Relaxed point defects in Y2Si2O7 (Fd-3m)

Each is one defect in a periodic cell, named by the atoms that it adds and removes. Nearby atoms may have rearranged, and its site needn't be the most stable one. Unless it was free, the lattice is the bulk crystal's, which may come from another functional.

One interstitial Y atom (O56Si16Y17, charge +2, atomic moments summing to 0.8 μB), loosely relaxed in r2SCAN:
89
Lattice="0 9.614 0 -9.614 0 0 0 0 9.614" pbc="T T T"
Si -7.23 7.28 0.004
O -1.185 3.583 0.588
O -6.007 8.439 0.665
O -3.481 3.009 0.987
O -8.475 4.135 1.123
O -3.545 8.896 1.11
O -5.39 1.102 1.15
O -8.415 1.208 1.198
O -1.705 1.171 1.154
O -3.631 5.993 1.214
O -0.663 6.014 1.153
O -6.576 6.08 1.189
O -8.417 7.904 1.199
O -5.793 3.399 1.575
O -1.18 8.412 1.72
Si -4.512 2.251 2.078
Si -7.561 5.104 2.067
Y -2.307 4.78 2.294
Y -4.741 7.342 2.35
Y -7.21 0.037 2.427
Y -0.021 2.336 2.441
Si 0 7.286 2.379
Si -2.366 9.58 2.35
O -3.612 1.053 2.949
O -8.432 6.088 3.04
O -3.896 3.363 3.302
O -1.231 0.666 3.59
O -1.194 3.604 3.585
O -1.049 6.583 3.567
O -8.963 8.437 3.607
O -6.035 8.437 3.583
O -3.013 8.403 3.572
O -6.099 1.652 3.726
Y -5.891 3.953 3.712
O -8.043 3.429 3.77
O -3.232 5.99 4.018
O -5.561 6.006 4.063
O -8.501 1.098 4.213
Y -2.434 2.404 4.744
Si -2.198 7.224 4.659
Y -4.869 0.029 4.782
Si -0.065 9.589 4.826
Y -0.026 4.743 4.859
Y -7.272 7.339 4.874
Si -7.436 2.191 5.015
Si -4.354 5.865 5.261
O -1.27 8.427 5.461
O -6.276 3.368 5.714
O -3.814 7.457 5.799
O -3.652 4.429 5.944
O -3.633 1.201 5.978
O -0.737 1.157 6.022
O -8.397 5.986 5.981
O -1.651 6.05 6.013
O -6.656 1.038 6.056
O -8.575 2.967 6.084
O -8.503 8.893 6.068
O -5.585 5.983 6.393
O -1.291 3.585 6.509
O -6.041 8.393 6.612
Y -2.385 0.063 7.225
Y -4.869 2.395 7.188
Si -0.065 2.361 7.228
Si -2.396 4.821 7.196
Y -0.011 7.176 7.22
Y -7.31 4.737 7.268
Si -7.264 9.573 7.266
Si -4.95 7.224 7.419
O -8.454 1.161 7.915
O -3.588 6.052 7.956
O -3.082 3.586 8.291
O -4.146 8.429 8.347
O -6.018 0.659 8.415
O -1.221 1.707 8.372
O -9.003 3.579 8.399
O -6.021 3.601 8.431
O -1.219 5.45 8.38
O -7.891 8.406 8.44
O -1.217 8.413 8.391
O -6.028 6.586 8.578
O -3.585 1.164 8.879
O -8.447 6.008 8.94
Si -2.35 2.372 9.509
Si -0.062 4.79 9.529
Y -7.169 2.334 9.599
Y -4.749 4.776 9.558
Y -2.392 7.183 9.596
Si -4.786 9.586 9.561
Y -0.001 9.6 9.612

One interstitial Si atom (O56Si17Y16, charge +4), loosely relaxed in r2SCAN:
89
Lattice="0 9.614 0 -9.614 0 0 0 0 9.614" pbc="T T T"
Y -9.599 9.605 0
O -1.219 3.613 0.599
O -5.999 8.455 0.695
O -3.516 3.065 1.09
O -8.536 4.143 1.072
O -8.393 1.214 1.223
O -5.402 1.245 1.239
O -1.712 1.192 1.181
O -3.617 6 1.209
O -0.673 6.028 1.161
O -6.602 6.07 1.203
O -8.42 7.917 1.186
O -3.579 8.933 1.19
O -1.181 8.403 1.73
O -6.158 3.78 1.837
Si -7.516 4.93 2.099
Si -4.36 2.157 2.165
Y -2.268 4.891 2.319
Y -4.774 7.296 2.337
Y -7.223 0 2.43
Y -0.086 2.345 2.362
Si -9.604 7.262 2.382
Si -2.326 9.538 2.396
O -3.512 1.069 3.047
O -8.403 6.086 2.995
O -4.317 3.304 3.413
O -7.806 3.83 3.49
O -1.184 0.645 3.599
Si -6.038 3.567 3.609
O -1.232 3.603 3.583
O -1.136 6.56 3.596
O -8.937 8.436 3.611
O -5.997 8.39 3.626
O -3.017 8.391 3.604
O -6.266 1.811 3.682
O -5.734 5.286 3.841
O -3.472 6.089 4.147
O -8.492 1.185 4.223
Y -2.353 2.364 4.835
Y -0.017 4.808 4.804
Y -7.293 7.307 4.85
Si -2.302 7.259 4.804
Si -0.033 9.594 4.827
Y -4.744 9.486 4.886
Si -7.35 2.099 5.101
Si -4.563 5.275 5.056
O -6.174 3.425 5.385
O -1.182 8.414 5.476
O -3.654 4.197 5.935
O -3.624 1.216 5.994
O -0.707 1.179 6.027
O -8.476 2.999 6.023
O -8.405 5.989 5.986
O -1.716 6.018 6.005
O -3.585 7.89 6.031
O -8.425 8.923 6.041
O -6.553 1.071 6.123
O -5.466 6.103 6.131
O -1.239 3.607 6.511
O -6.005 8.403 6.609
Y -2.396 0.01 7.22
Y -4.801 2.372 7.247
Si -0.043 2.386 7.216
Si -2.374 4.827 7.216
Y -0.002 7.202 7.213
Y -7.267 4.821 7.261
Si -4.808 7.27 7.309
Si -7.217 9.554 7.294
O -8.422 1.184 7.903
O -3.602 6.021 7.887
O -3.078 3.608 8.335
O -1.202 1.739 8.388
O -8.978 3.609 8.352
O -6.018 3.608 8.413
O -1.215 5.479 8.383
O -7.873 8.406 8.436
O -4.134 8.423 8.436
O -1.195 8.416 8.41
O -6.009 0.666 8.478
O -6.002 6.567 8.474
O -3.594 1.201 8.93
O -8.428 6.014 8.92
Si -2.351 2.406 9.519
Si -0.059 4.814 9.52
Y -7.258 2.376 9.557
Y -4.804 4.851 9.571
Y -2.402 7.215 9.595
Si -7.224 7.256 9.613
Si -4.786 9.596 9.598

One interstitial Si atom (O56Si17Y16, charge +3, atomic moments summing to 0.8 μB), loosely relaxed in r2SCAN:
89
Lattice="0 9.614 0 -9.614 0 0 0 0 9.614" pbc="T T T"
Si -7.212 7.252 0.002
Y -9.61 9.595 0.008
Y -2.41 7.206 0.062
O -1.224 3.625 0.592
O -5.983 8.448 0.691
O -3.528 3.054 1.064
O -8.544 4.141 1.075
O -3.721 5.87 1.144
O -8.4 1.212 1.239
O -5.402 1.239 1.247
O -1.708 1.201 1.183
O -0.65 6.047 1.166
O -6.616 6.056 1.175
O -8.406 7.923 1.189
O -3.558 8.951 1.195
O -6.175 3.768 1.825
O -1.14 8.441 1.753
Si -7.513 4.936 2.09
Si -4.343 2.159 2.151
Y -0.107 2.374 2.348
Y -2.268 4.993 2.348
Si -9.585 7.279 2.392
Y -4.657 7.296 2.363
Y -7.203 9.599 2.418
Si -2.303 9.554 2.407
O -3.499 1.075 3.044
O -8.393 6.096 2.995
O -4.331 3.289 3.405
O -7.807 3.845 3.487
O -1.171 0.662 3.608
Si -6.041 3.561 3.598
O -1.259 3.602 3.573
O -1.101 6.598 3.634
O -8.919 8.448 3.62
O -5.994 8.364 3.61
O -2.98 8.429 3.642
O -6.282 1.811 3.684
O -5.72 5.273 3.83
O -8.495 1.19 4.235
O -3.464 6.109 4.161
Y -2.339 2.366 4.84
Y -0.036 4.832 4.772
Si -2.286 7.276 4.822
Si -0.022 9.604 4.836
Y -7.286 7.317 4.855
Y -4.722 9.47 4.857
Si -7.35 2.097 5.104
Si -4.563 5.277 5.051
O -6.18 3.42 5.379
O -1.169 8.425 5.497
O -3.655 4.195 5.92
O -3.617 1.209 5.99
O -0.705 1.181 6.039
O -8.479 2.999 6.027
O -8.414 5.997 5.983
O -1.716 6.025 6.01
O -3.577 7.89 6.036
O -6.555 1.07 6.13
O -5.472 6.105 6.12
O -8.42 8.926 6.052
O -1.239 3.613 6.513
O -5.997 8.405 6.609
Y -4.807 2.345 7.238
Si -0.047 2.388 7.22
Y -7.299 4.795 7.235
Si -2.382 4.831 7.221
Y -0.018 7.197 7.235
Y -2.402 9.602 7.238
Si -4.807 7.262 7.31
Si -7.215 9.551 7.299
O -8.425 1.18 7.91
O -3.616 6.01 7.868
O -3.084 3.596 8.315
O -1.206 1.742 8.392
O -8.985 3.605 8.355
O -6.062 3.56 8.361
O -1.224 5.476 8.39
O -7.872 8.405 8.441
O -4.137 8.414 8.441
O -1.205 8.403 8.435
O -6.012 0.66 8.483
O -6.018 6.567 8.451
O -3.596 1.193 8.924
O -8.435 6.009 8.91
Si -2.358 2.422 9.517
Y -4.862 4.832 9.507
Si -0.066 4.816 9.524
Y -7.264 2.369 9.566
Si -4.785 9.586 9.6

O in place of one Y atom (O57Si16Y15, charge +1, atomic moments summing to 1.8 μB), loosely relaxed in r2SCAN:
88
Lattice="0 9.614 0 -9.614 0 0 0 0 9.614" pbc="T T T"
Y -4.862 4.753 0.032
O -1.229 3.639 0.64
O -5.975 8.385 0.639
O -0.494 9.12 0.551
O -8.522 1.092 1.107
O -5.492 1.192 1.183
O -3.638 3.091 1.195
O -8.422 4.122 1.183
O -6.524 5.976 1.195
O -3.605 6.009 1.173
O -0.648 6.016 1.203
O -3.598 8.966 1.202
O -1.884 1.308 1.272
O -8.307 7.73 1.272
O -1.191 8.423 1.644
O -6.029 3.585 1.741
Y -0.024 2.327 2.316
Y -7.287 9.59 2.316
Si -2.527 0.095 2.437
Si -4.861 2.406 2.401
Si -7.209 4.753 2.4
Y -2.401 4.808 2.406
Si -9.52 7.087 2.437
Y -4.806 7.213 2.406
O -3.665 1.219 3.098
O -8.395 5.949 3.098
O -1.241 0.642 3.584
O -6.034 1.735 3.593
O -7.879 3.58 3.593
O -4.151 3.608 3.593
O -1.183 3.593 3.591
O -6.007 5.463 3.593
O -1.195 6.571 3.567
O -8.972 8.373 3.584
O -6.021 8.431 3.591
O -3.043 8.42 3.567
O -8.439 1.175 4.122
O -3.596 6.018 4.125
Si -7.223 2.392 4.775
Y -2.41 2.41 4.808
Si -4.812 4.802 4.788
Y -0.008 4.799 4.835
Y -7.204 7.204 4.808
Si -2.398 7.216 4.823
Y -4.815 9.606 4.835
Si -0.003 9.611 4.798
O -6.014 3.6 5.465
O -1.189 8.425 5.532
O -6.533 1.193 5.986
O -0.674 1.217 6.001
O -8.421 3.081 5.986
O -3.607 4.141 5.99
O -5.473 6.007 5.99
O -1.739 6.021 5.992
O -3.593 7.875 5.991
O -8.397 8.94 6.001
O -3.551 1.157 6.063
O -8.458 6.063 6.063
O -1.212 3.629 6.519
O -5.985 8.403 6.519
Y -4.817 2.405 7.196
Si -0.02 2.428 7.191
Y -7.209 4.797 7.196
Si -2.406 4.821 7.171
Si -4.792 7.208 7.171
Si -7.186 9.594 7.19
Y -2.297 0.093 7.314
Y -9.521 7.317 7.314
O -8.368 1.247 7.753
O -3.601 6.013 7.839
O -5.994 0.646 8.378
O -1.255 1.835 8.357
O -8.969 3.62 8.379
O -6.052 3.563 8.421
O -3.088 3.638 8.399
O -1.2 5.53 8.395
O -5.976 6.527 8.398
O -7.779 8.359 8.357
O -4.085 8.414 8.395
O -3.608 1.225 8.936
O -8.389 6.006 8.936
O -0.97 8.645 8.903
Y -7.336 2.278 9.549
Y -2.486 7.128 9.504
Si -4.806 0.014 9.608
Si -2.422 2.451 9.589
Si -9.6 4.808 9.608
Si -7.164 7.192 9.588

O in place of one Y atom (O57Si16Y15, charge -1), loosely relaxed in r2SCAN:
88
Lattice="0 9.614 0 -9.614 0 0 0 0 9.614" pbc="T T T"
Si -2.436 2.404 -0.001
Si -0.02 4.803 0.003
Si -7.21 7.178 -0.001
Si -4.811 9.593 0.003
Y -7.146 2.466 0.117
Y -2.259 7.355 0.099
O -1.228 3.611 0.666
O -6.003 8.385 0.666
O -8.604 1.01 0.796
O -5.529 1.186 1.221
O -1.832 1.252 1.241
O -3.653 3.091 1.208
O -8.427 4.083 1.221
O -6.523 5.96 1.208
O -0.651 5.988 1.225
O -3.556 6.056 1.181
O -8.362 7.782 1.24
O -3.626 8.962 1.225
O -6.033 3.58 1.777
O -1.241 8.372 1.841
Y -0.125 2.265 2.272
Y -7.349 9.489 2.271
Si -4.825 2.393 2.437
Si -7.221 4.788 2.437
Y -2.412 4.809 2.402
Y -4.803 7.2 2.401
Si -0.005 7.22 2.389
Si -2.394 9.608 2.389
O -3.634 1.203 3.094
O -8.41 5.979 3.092
O -1.17 3.546 3.548
O -6.068 8.442 3.548
O -1.217 0.665 3.614
O -6.024 1.728 3.634
O -7.885 3.589 3.635
O -4.151 3.6 3.622
O -6.013 5.462 3.622
O -1.198 6.519 3.631
O -8.948 8.396 3.614
O -3.095 8.415 3.632
O -8.433 1.18 4.087
O -3.612 6.001 4.14
Si -7.232 2.38 4.801
Y -2.416 2.405 4.797
Si -4.81 4.803 4.822
Y -0.015 4.818 4.775
Y -7.212 7.194 4.8
Si -2.395 7.219 4.837
Y -4.796 9.599 4.775
Si -0.002 9.612 4.817
O -6.027 3.586 5.496
O -1.178 8.436 5.487
O -3.599 1.179 6.017
O -0.658 1.234 6.02
O -3.619 4.142 6.008
O -8.437 6.015 6.017
O -5.471 5.994 6.008
O -1.744 6.031 6.015
O -3.583 7.87 6.016
O -8.38 8.957 6.021
O -6.585 1.179 6.065
O -8.434 3.028 6.065
O -1.225 3.683 6.499
O -5.931 8.39 6.499
Y -4.819 2.386 7.212
Si -0.15 2.51 7.213
Y -7.229 4.796 7.21
Si -2.415 4.866 7.213
Si -4.748 7.199 7.213
Si -7.104 9.464 7.214
Y -2.316 0.055 7.315
Y -9.558 7.296 7.313
O -3.579 6.035 7.864
O -8.471 1.142 8.016
O -1.357 1.9 8.3
O -7.713 8.257 8.3
O -6.022 0.634 8.421
O -8.98 3.591 8.42
O -6.021 3.594 8.44
O -3.121 3.662 8.418
O -1.192 5.491 8.426
O -5.952 6.493 8.418
O -4.123 8.421 8.426
O -1.089 8.524 8.496
O -3.655 1.222 8.968
O -8.392 5.959 8.968
O -9.131 0.483 9.14
Y -4.747 4.867 9.567

O in place of one Y atom (O57Si16Y15, charge -3), loosely relaxed in r2SCAN:
88
Lattice="0 9.614 0 -9.614 0 0 0 0 9.614" pbc="T T T"
Y -2.284 7.328 0.057
O -1.241 3.598 0.639
O -6.015 8.372 0.638
O -8.734 0.878 0.876
O -5.453 1.158 1.154
O -1.891 1.222 1.22
O -3.645 3.081 1.179
O -8.456 4.16 1.154
O -6.533 5.968 1.179
O -3.588 6.027 1.15
O -0.694 5.982 1.2
O -8.393 7.722 1.219
O -3.631 8.919 1.2
O -6.011 3.603 1.727
O -7.849 1.766 1.766
O -1.278 8.336 1.835
Y -0.195 2.253 2.25
Y -7.36 9.416 2.251
Si -4.86 2.369 2.367
Si -7.244 4.753 2.367
Y -2.43 4.799 2.386
Y -4.817 7.186 2.387
Si -0.029 7.194 2.374
Si -2.42 9.585 2.374
O -3.645 1.181 3.079
O -8.433 5.967 3.079
O -1.242 0.641 3.596
O -6.01 1.728 3.601
O -7.885 3.603 3.602
O -4.15 3.593 3.591
O -1.207 3.561 3.561
O -6.02 5.463 3.591
O -1.22 6.498 3.621
O -8.973 8.371 3.596
O -6.052 8.408 3.561
O -3.115 8.394 3.621
O -3.625 5.989 4.124
O -8.457 1.156 4.16
Si -7.245 2.368 4.75
Y -2.43 2.389 4.8
Si -4.827 4.786 4.784
Y -0.002 4.784 4.782
Y -7.223 7.186 4.797
Si -2.411 7.203 4.828
Y -4.83 9.61 4.782
Si -0.011 9.602 4.799
O -6.02 3.593 5.462
O -1.201 8.412 5.476
O -6.533 1.18 5.966
O -3.589 1.151 6.022
O -0.695 1.201 5.98
O -8.433 3.081 5.966
O -3.625 4.126 5.987
O -8.461 6.025 6.02
O -5.487 5.988 5.987
O -1.759 6.007 6.005
O -3.607 7.854 6.005
O -8.412 8.918 5.98
O -1.221 3.623 6.497
O -5.99 8.392 6.497
Y -4.814 2.387 7.181
Si -0.029 2.375 7.192
Y -7.227 4.8 7.181
Si -2.411 4.83 7.201
Si -4.784 7.203 7.201
Si -7.239 9.584 7.193
Y -2.288 0.058 7.325
Y -9.556 7.326 7.325
O -8.392 1.221 7.719
O -3.607 6.006 7.852
O -1.277 1.834 8.334
O -7.78 8.336 8.333
O -6.016 0.64 8.369
O -8.973 3.598 8.369
O -6.051 3.563 8.406
O -3.115 3.622 8.391
O -1.202 5.477 8.41
O -5.991 6.497 8.391
O -4.136 8.412 8.411
O -1.072 8.541 8.538
O -3.631 1.201 8.917
O -8.412 5.982 8.917
Y -7.361 2.252 9.417
Si -2.419 2.375 9.583
Y -4.826 4.787 9.609
Si -0.011 4.8 9.6
Si -7.239 7.194 9.582
Si -4.814 9.602 9.6

O in place of one Y atom (O57Si16Y15, charge -5), loosely relaxed in r2SCAN:
88
Lattice="0 9.614 0 -9.614 0 0 0 0 9.614" pbc="T T T"
Si -4.781 0.011 0.009
Si -2.359 2.414 0.023
Si -9.604 4.831 0.008
Si -7.197 7.256 0.023
Y -2.122 7.49 0.031
O -1.194 3.645 0.705
O -5.967 8.42 0.706
O -8.486 1.13 1.128
O -3.501 6.112 1.132
O -5.465 1.205 1.204
O -3.621 3.128 1.213
O -8.408 4.15 1.205
O -6.486 5.992 1.212
O -0.623 6.032 1.229
O -3.581 8.988 1.228
O -1.83 1.309 1.307
O -8.305 7.784 1.308
O -6.011 3.603 1.75
O -1.204 8.41 1.93
Y -0.056 2.306 2.303
Y -7.308 9.56 2.301
Si -2.359 0.025 2.412
Si -4.823 2.412 2.41
Si -7.201 4.791 2.411
Y -2.374 4.851 2.396
Y -4.762 7.238 2.396
Si -9.589 7.256 2.413
O -3.621 1.214 3.125
O -8.399 5.992 3.125
O -1.194 0.706 3.643
O -6.011 1.751 3.6
O -7.863 3.602 3.6
O -4.141 3.609 3.607
O -1.18 3.6 3.602
O -6.005 5.473 3.607
O -1.182 6.535 3.625
O -8.907 8.42 3.644
O -6.012 8.436 3.602
O -3.079 8.431 3.626
O -8.408 1.206 4.148
O -3.62 5.994 4.091
Si -9.603 0.011 4.83
Si -7.2 2.414 4.788
Si -4.81 4.803 4.8
Y -2.376 2.396 4.853
Y -0.02 4.854 4.852
Y -7.216 7.238 4.851
Si -2.389 7.225 4.853
Y -4.759 9.597 4.853
O -1.169 8.445 5.419
O -6.004 3.61 5.471
O -1.796 5.894 5.892
O -3.719 7.819 5.893
O -6.488 1.214 5.99
O -0.621 1.23 6.03
O -8.4 3.125 5.991
O -3.618 4.095 5.993
O -5.518 5.996 5.993
O -8.383 8.993 6.031
O -3.503 1.136 6.107
O -8.477 6.11 6.107
O -1.182 3.628 6.531
O -5.985 8.432 6.532
Y -4.759 2.398 7.236
Y -7.215 4.852 7.238
Si -2.389 4.854 7.223
Si -4.76 7.224 7.222
Si -7.197 0.025 7.255
Si -9.59 2.415 7.255
Y -2.128 0.039 7.485
Y -9.573 7.486 7.488
O -2.014 7.598 7.595
O -8.304 1.31 7.779
O -3.72 5.894 7.815
O -5.967 0.708 8.418
O -1.204 1.93 8.409
O -8.906 3.646 8.419
O -6.012 3.6 8.434
O -3.08 3.628 8.43
O -1.169 5.421 8.444
O -5.986 6.534 8.43
O -7.682 8.411 8.41
O -4.19 8.445 8.444
O -0.663 8.953 8.949
O -3.582 1.23 8.988
O -8.382 6.031 8.991
Y -7.309 2.305 9.559
Y -4.76 4.853 9.593

O in place of one Y atom (O57Si16Y15, charge -2, atomic moments summing to 0.9 μB), loosely relaxed in r2SCAN:
88
Lattice="0 9.614 0 -9.614 0 0 0 0 9.614" pbc="T T T"
Y -2.292 7.321 0.042
O -1.243 3.595 0.64
O -6.018 8.37 0.64
O -8.734 0.879 0.88
O -3.589 6.024 1.148
O -5.452 1.158 1.156
O -1.893 1.222 1.219
O -3.642 3.074 1.18
O -8.456 4.161 1.156
O -6.54 5.971 1.18
O -0.694 5.986 1.202
O -8.392 7.72 1.218
O -3.628 8.92 1.203
O -6.012 3.602 1.725
O -7.845 1.768 1.763
O -1.27 8.343 1.832
Y -0.185 2.263 2.262
Y -7.349 9.429 2.263
Si -4.863 2.367 2.373
Si -7.247 4.75 2.372
Y -2.429 4.799 2.39
Y -4.815 7.185 2.39
Si -0.022 7.179 2.388
Si -2.434 9.592 2.388
O -3.644 1.181 3.075
O -8.433 5.969 3.075
O -1.244 0.642 3.593
O -6.013 1.723 3.602
O -7.891 3.601 3.602
O -4.153 3.59 3.589
O -1.207 3.565 3.562
O -6.024 5.46 3.589
O -1.222 6.508 3.614
O -8.972 8.369 3.593
O -6.049 8.406 3.563
O -3.106 8.392 3.614
O -3.624 5.99 4.123
O -8.458 1.156 4.157
Si -7.245 2.369 4.749
Y -2.428 2.392 4.796
Si -4.828 4.786 4.784
Y -0.004 4.782 4.781
Y -7.222 7.185 4.796
Si -2.412 7.202 4.827
Y -4.832 9.609 4.781
Si -0.011 9.602 4.798
O -6.021 3.592 5.46
O -1.202 8.412 5.475
O -6.539 1.182 5.969
O -3.59 1.153 6.021
O -0.695 1.204 5.982
O -8.432 3.075 5.969
O -3.622 4.126 5.988
O -8.46 6.023 6.021
O -5.487 5.992 5.988
O -1.754 6.007 6.003
O -3.606 7.859 6.003
O -8.409 8.918 5.982
O -1.22 3.618 6.503
O -5.996 8.394 6.503
Y -4.819 2.39 7.181
Si -0.025 2.386 7.177
Y -7.224 4.795 7.181
Si -2.409 4.829 7.194
Si -4.785 7.204 7.194
Si -7.227 9.589 7.177
Y -2.295 0.041 7.316
Y -9.572 7.318 7.315
O -8.397 1.217 7.72
O -3.608 6.005 7.852
O -1.275 1.835 8.339
O -7.779 8.338 8.339
O -6.019 0.641 8.367
O -8.973 3.595 8.367
O -6.05 3.564 8.408
O -3.106 3.616 8.39
O -1.204 5.478 8.408
O -5.997 6.508 8.39
O -4.136 8.41 8.408
O -1.066 8.546 8.544
O -3.629 1.203 8.917
O -8.411 5.984 8.917
Y -7.355 2.259 9.421
Si -2.43 2.384 9.587
Y -4.83 4.783 9.608
Si -0.011 4.8 9.6
Si -7.229 7.183 9.587
Si -4.814 9.602 9.601

O in place of one Y atom (O57Si16Y15, charge -4, atomic moments summing to 0.9 μB), loosely relaxed in r2SCAN:
88
Lattice="0 9.614 0 -9.614 0 0 0 0 9.614" pbc="T T T"
Si -4.791 0.01 0.008
Si -2.367 2.416 0.025
Si -9.603 4.822 0.008
Si -7.197 7.247 0.025
Y -2.182 7.432 0.11
O -1.197 3.638 0.699
O -5.976 8.417 0.699
O -8.511 1.103 1.1
O -5.469 1.204 1.202
O -3.621 3.12 1.214
O -8.409 4.144 1.202
O -6.494 5.992 1.214
O -0.632 6.024 1.232
O -3.526 6.088 1.162
O -3.589 8.981 1.232
O -1.83 1.294 1.293
O -8.319 7.783 1.292
O -6.009 3.605 1.753
O -1.212 8.401 1.911
Y -0.052 2.299 2.296
Y -7.315 9.562 2.296
Si -2.367 0.028 2.415
Si -4.826 2.413 2.411
Si -7.201 4.787 2.411
Y -2.384 4.832 2.408
Si -9.586 7.246 2.415
Y -4.781 7.231 2.408
O -3.621 1.216 3.118
O -8.397 5.992 3.118
O -1.197 0.701 3.636
O -6.01 1.753 3.602
O -7.861 3.604 3.602
O -4.132 3.616 3.613
O -1.167 3.597 3.597
O -5.998 5.482 3.613
O -1.183 6.532 3.633
O -8.913 8.416 3.636
O -6.016 8.448 3.597
O -3.081 8.431 3.633
O -8.41 1.204 4.142
O -3.607 6.007 4.12
Si -9.603 0.011 4.821
Si -7.201 2.413 4.786
Y -2.384 2.41 4.832
Si -4.802 4.812 4.81
Y -0.007 4.845 4.844
Y -7.202 7.23 4.831
Y -4.769 9.607 4.843
Si -2.38 7.234 4.851
O -1.164 8.45 5.428
O -5.998 3.616 5.479
O -1.763 5.951 5.949
O -3.663 7.85 5.949
O -6.494 1.216 5.99
O -0.632 1.234 6.023
O -8.398 3.12 5.99
O -3.607 4.123 6.004
O -5.491 6.007 6.004
O -8.38 8.981 6.023
O -3.527 1.166 6.085
O -8.447 6.087 6.085
O -1.183 3.635 6.53
O -5.979 8.431 6.53
Si -7.197 0.027 7.244
Si -9.587 2.417 7.244
Y -4.781 2.412 7.229
Y -7.201 4.832 7.23
Si -2.38 4.853 7.232
Si -4.761 7.234 7.232
Y -2.184 0.111 7.429
Y -9.503 7.431 7.429
O -1.919 7.695 7.695
O -8.319 1.294 7.78
O -3.663 5.95 7.846
O -5.976 0.701 8.414
O -1.213 1.911 8.399
O -8.913 3.638 8.414
O -6.016 3.597 8.448
O -3.081 3.635 8.429
O -1.164 5.43 8.448
O -5.979 6.532 8.429
O -7.703 8.401 8.399
O -4.183 8.449 8.448
O -0.733 8.881 8.879
O -3.589 1.233 8.979
O -8.38 6.025 8.979
Y -7.315 2.298 9.559
Y -4.769 4.845 9.604

O in place of one Si atom (O57Si15Y16, charge +2, atomic moments summing to 1.7 μB), loosely relaxed in r2SCAN:
88
Lattice="0 9.614 0 -9.614 0 0 0 0 9.614" pbc="T T T"
Y -4.8 4.792 0.014
Si -0.013 4.804 0.003
Si -7.222 7.226 0.023
Y -2.385 7.208 0.015
Y -9.605 9.606 0.003
O -1.206 3.603 0.666
O -6.016 8.417 0.673
O -3.618 3.027 1.149
O -8.404 1.201 1.2
O -5.483 1.174 1.18
O -1.733 1.184 1.186
O -8.434 4.116 1.164
O -3.607 6.001 1.2
O -0.658 6.004 1.208
O -8.41 7.874 1.212
O -3.604 8.926 1.2
O -6.544 5.988 1.259
O -6.019 3.59 1.732
O -1.197 8.4 1.738
Si -4.821 2.328 2.333
Si -7.302 4.733 2.331
Y -4.829 7.252 2.338
Y -0.049 2.383 2.371
Y -2.366 4.842 2.405
Si -9.599 7.203 2.411
Y -7.219 9.59 2.396
Si -2.385 9.601 2.375
O -3.615 1.126 3.042
O -8.39 5.985 3.06
O -3.986 3.438 3.42
O -1.206 0.647 3.6
O -6.012 1.731 3.6
O -7.926 3.545 3.551
O -1.198 3.606 3.607
O -1.129 6.556 3.633
O -8.941 8.411 3.61
O -6.009 8.386 3.613
O -3.04 8.419 3.622
O -6.155 5.385 3.698
O -3.502 6.239 3.995
O -8.436 1.166 4.122
O -5.358 4.523 4.529
Si -7.303 2.328 4.743
Y -2.378 2.36 4.78
Y -9.59 4.799 4.801
Y -7.271 7.286 4.841
Y -4.814 9.611 4.819
Si -0.005 9.611 4.808
Si -2.334 7.254 4.859
O -6.152 3.69 5.401
O -1.177 8.423 5.491
O -3.606 1.199 6
O -0.661 1.201 6.004
O -6.545 1.258 5.998
O -8.403 3.057 5.995
O -8.424 6.014 6.018
O -1.745 6.008 6.013
O -3.582 7.89 6.039
O -8.405 8.965 6.017
O -3.439 3.985 6.155
O -5.636 6.203 6.203
O -1.154 3.621 6.565
O -5.994 8.485 6.577
Si -7.218 0.023 7.229
Y -2.385 0.018 7.216
Si -9.604 2.394 7.211
Y -9.609 7.228 7.23
Y -4.785 2.364 7.262
Y -7.27 4.847 7.297
Si -2.347 4.845 7.264
Si -4.753 7.278 7.282
O -8.41 1.204 7.879
O -3.596 6.014 7.878
O -6.009 0.674 8.416
O -1.194 1.735 8.41
O -8.951 3.608 8.409
O -6.007 3.609 8.385
O -3.042 3.616 8.446
O -1.184 5.487 8.424
O -7.881 8.415 8.418
O -4.127 8.427 8.439
O -1.209 8.414 8.418
O -5.995 6.57 8.492
O -3.602 1.196 8.934
O -8.411 6.014 8.97
Y -7.215 2.385 9.582
Si -2.388 2.391 9.61
Si -4.804 9.612 9.612
